Relaxed point defects in LaPN2 (C2/c)

Each is one defect in a periodic cell, named by the atoms that it adds and removes. Nearby atoms may have rearranged, and its site needn't be the most stable one. Unless it was free, the lattice is the bulk crystal's, which may come from another functional.

N in place of one La atom (La11N25P12, charge +1, atomic moments summing to 0.6 μB), loosely relaxed in r2SCAN:
48
Lattice="6.5829 3.1825 -6.2695 -3.9376 6.3649 -6.2764 3.9376 6.3649 6.2764" pbc="T T T"
N 5.052 7.741 -8.434
La 0.4 8.542 -7.964
La 3.871 5.365 -7.792
P 3.865 8.596 -7.792
La 3.999 11.793 -7.725
N 2.661 7.768 -7.155
N 3.212 5.129 -5.492
N 3.501 11.293 -5.363
P -2.031 7.701 -5.328
N 7.044 7.925 -5.287
N -0.487 8.094 -5.308
N 7.068 14.389 -5.341
P 5.75 13.719 -4.875
P 2.306 4.152 -4.653
La 2.136 7.222 -4.731
La 5.819 10.33 -4.65
P 2.368 10.477 -4.6
P 5.958 7.209 -4.43
N 7.803 5.362 -4
N 4.618 7.867 -4.011
N 1.188 11.351 -3.972
N 4.58 14.228 -4.004
N 1.077 4.893 -3.9
N 6.403 5.712 -3.798
N 5.687 4.917 -2.822
N 5.344 10.824 -2.31
N 2.083 1.308 -2.244
N 1.918 7.592 -2.241
N 8.97 7.681 -2.226
P 4.452 5.565 -1.894
P 7.713 8.519 -1.69
La 4.198 8.591 -1.556
La 0.791 5.321 -1.542
P 0.771 8.457 -1.547
P 4.305 11.693 -1.463
La 0.737 11.777 -1.508
N -0.47 1.318 -1.422
P 0.941 2.018 -1.362
N 3.67 4.497 -1.024
N 6.607 7.674 -0.904
N -0.346 7.577 -0.812
N 3.089 10.878 -0.825
N 3.86 8.182 0.895
P 2.655 7.351 1.535
La 2.899 4.164 1.586
La 6.179 7.248 1.579
La 2.75 10.437 1.626
N 1.468 8.202 2.168

La in place of one N atom (La13N23P12, charge +2), loosely relaxed in r2SCAN:
48
Lattice="6.5829 3.1825 -6.2695 -3.9376 6.3649 -6.2764 3.9376 6.3649 6.2764" pbc="T T T"
N 4.969 7.849 -8.487
La -0.195 8.431 -8.149
P 3.726 8.631 -7.922
La 4.117 11.973 -7.887
La 3.741 5.436 -7.812
N 6.058 4.514 -7.079
N 2.594 7.835 -7.108
La 1.674 10.113 -6.417
N 3.422 4.846 -5.433
N 6.989 8.195 -5.352
N 0.103 8.41 -5.376
N 3.531 11.386 -5.334
N 7.017 14.613 -5.329
P 5.775 7.342 -4.753
P -1.092 7.509 -4.774
P 5.838 13.698 -4.759
La 5.79 4.108 -4.703
La 5.947 10.491 -4.72
La 2.34 7.047 -4.627
P 2.56 4.126 -4.258
N 4.6 8.204 -4.118
N 4.627 14.522 -4.126
N -2.274 8.297 -4.027
N 1.251 11.291 -4.045
N 1.19 4.931 -3.918
P 2.815 10.925 -3.943
N 1.931 7.692 -2.274
N 5.461 10.939 -2.265
P 4.094 5.068 -2.16
N 8.981 7.804 -2.206
P 4.048 11.62 -1.972
La 4.23 8.635 -1.684
P 0.554 2.193 -1.6
P 0.819 8.571 -1.561
P 7.728 8.641 -1.647
La 0.81 5.391 -1.531
La 0.723 11.787 -1.494
N 6.59 7.721 -0.999
N -0.374 7.726 -0.906
N 3.263 4.414 -0.813
N 3.146 10.982 -0.828
N 3.924 8.229 0.793
La 6.176 7.385 1.393
P 2.766 7.414 1.531
La 2.674 4.259 1.584
La 2.833 10.567 1.579
N 1.636 8.276 2.248
N 5.544 7.644 3.875

La in place of one N atom (La13N23P12, charge +4), loosely relaxed in r2SCAN:
48
Lattice="6.5829 3.1825 -6.2695 -3.9376 6.3649 -6.2764 3.9376 6.3649 6.2764" pbc="T T T"
N 4.953 7.807 -8.498
La 0.021 8.001 -7.976
La 3.765 5.436 -7.85
P 3.744 8.607 -7.887
La 4.133 11.924 -7.869
N 2.574 7.804 -7.127
La 1.7 10.098 -6.366
N 3.483 4.911 -5.416
N 7.002 8.197 -5.4
N 0.1 8.421 -5.371
N 3.525 11.337 -5.307
N 6.946 14.663 -5.331
P 2.262 4.062 -4.828
La 5.954 10.49 -4.751
La 5.833 4.168 -4.745
P 5.821 7.361 -4.716
P -1.048 7.506 -4.686
P 5.747 13.795 -4.731
La 2.421 7.06 -4.556
N 4.642 8.221 -4.086
N 1.186 4.908 -4.002
N -2.267 8.307 -4.02
N 1.231 11.246 -4.008
N 4.588 14.646 -4.006
P 2.804 10.913 -3.916
N 5.463 10.91 -2.273
P 4.126 5.168 -2.156
N 1.976 7.699 -2.24
N 8.94 7.78 -2.211
P 4.011 11.53 -2.078
P 0.637 2.238 -1.588
La 0.751 5.431 -1.595
P 7.683 8.569 -1.591
La 4.253 8.664 -1.614
P 0.876 8.58 -1.506
La 0.67 11.825 -1.5
N 6.531 7.62 -1.003
N 3.354 4.575 -0.888
N -0.354 7.732 -0.928
N -0.483 1.388 -0.847
N 3.116 11.112 -0.833
N 3.868 8.216 0.792
La 6.137 7.366 1.439
La 2.733 10.569 1.548
La 2.655 4.249 1.622
P 2.767 7.407 1.608
N 1.59 8.267 2.25
N 5.662 7.715 3.914

La in place of one N atom (La13N23P12, charge +3, atomic moments summing to 0.6 μB), loosely relaxed in r2SCAN:
48
Lattice="6.5829 3.1825 -6.2695 -3.9376 6.3649 -6.2764 3.9376 6.3649 6.2764" pbc="T T T"
N 4.945 7.843 -8.492
La -0.125 8.312 -8.114
P 3.715 8.634 -7.914
La 4.159 11.964 -7.868
La 3.743 5.437 -7.807
N 2.575 7.847 -7.103
La 1.641 10.152 -6.422
N 3.486 4.861 -5.361
N 6.975 8.185 -5.354
N 0.115 8.44 -5.375
N 3.527 11.383 -5.352
N 7.014 14.598 -5.354
P 5.835 13.69 -4.769
La 5.872 4.094 -4.745
P 5.774 7.334 -4.729
P -1.054 7.522 -4.744
La 5.95 10.488 -4.718
La 2.336 7.095 -4.619
P 2.632 4.222 -4.15
N 4.597 8.194 -4.097
N 1.238 11.293 -4.068
N 4.635 14.524 -4.118
N -2.254 8.302 -4.02
P 2.81 10.927 -3.958
N 1.184 4.901 -3.93
P 3.939 5.029 -2.26
N 1.941 7.688 -2.266
N 5.464 10.936 -2.265
N 8.969 7.807 -2.211
P 4.037 11.597 -1.999
La 4.227 8.648 -1.663
P 0.548 2.196 -1.643
P 7.707 8.616 -1.628
La 0.753 5.407 -1.526
P 0.843 8.572 -1.545
La 0.72 11.791 -1.504
N 6.567 7.677 -1.009
N 3.237 4.42 -0.873
N -0.358 7.734 -0.898
N -0.512 1.325 -0.84
N 3.133 10.984 -0.843
N 3.918 8.235 0.808
La 6.166 7.391 1.396
P 2.758 7.424 1.544
La 2.663 4.267 1.574
La 2.825 10.565 1.568
N 1.626 8.28 2.264
N 5.587 7.669 3.874

La in place of one N atom (La13N23P12, charge +5, atomic moments summing to 0.5 μB), loosely relaxed in r2SCAN:
48
Lattice="6.5829 3.1825 -6.2695 -3.9376 6.3649 -6.2764 3.9376 6.3649 6.2764" pbc="T T T"
N 0.7 8.303 -10.202
N 4.877 7.84 -8.524
La 0.015 7.859 -7.91
P 3.681 8.653 -7.909
La 3.784 5.445 -7.843
La 4.216 11.944 -7.819
N 2.539 7.876 -7.09
La 1.623 10.162 -6.381
N 3.504 4.956 -5.395
N 6.975 8.179 -5.424
N 0.075 8.492 -5.374
N 3.532 11.272 -5.331
N 6.963 14.651 -5.332
P 2.275 4.088 -4.854
La 5.876 4.166 -4.78
P 5.812 7.327 -4.726
La 5.981 10.463 -4.731
P 5.737 13.814 -4.74
La 2.401 7.115 -4.557
P -1.02 7.553 -4.626
N 1.201 4.917 -4.01
N 4.65 8.168 -4.041
N -2.269 8.326 -3.988
N 1.239 11.216 -4.028
P 2.81 10.874 -3.933
P 3.912 5.185 -2.266
N 5.478 10.918 -2.288
N 2.067 7.619 -2.181
N 8.949 7.803 -2.209
P 4.006 11.494 -2.133
P 0.577 2.224 -1.678
La 0.636 5.404 -1.623
P 7.687 8.57 -1.572
La 4.318 8.657 -1.586
P 0.966 8.529 -1.476
La 0.679 11.821 -1.51
N 3.263 4.563 -0.995
N 6.563 7.591 -0.971
N -0.48 1.364 -0.856
N -0.297 7.727 -0.914
N 3.139 11.171 -0.845
N 3.902 8.211 0.812
La 6.186 7.388 1.48
La 2.735 10.563 1.533
La 2.619 4.273 1.646
P 2.78 7.408 1.603
N 1.606 8.272 2.248
N 5.674 7.712 3.929
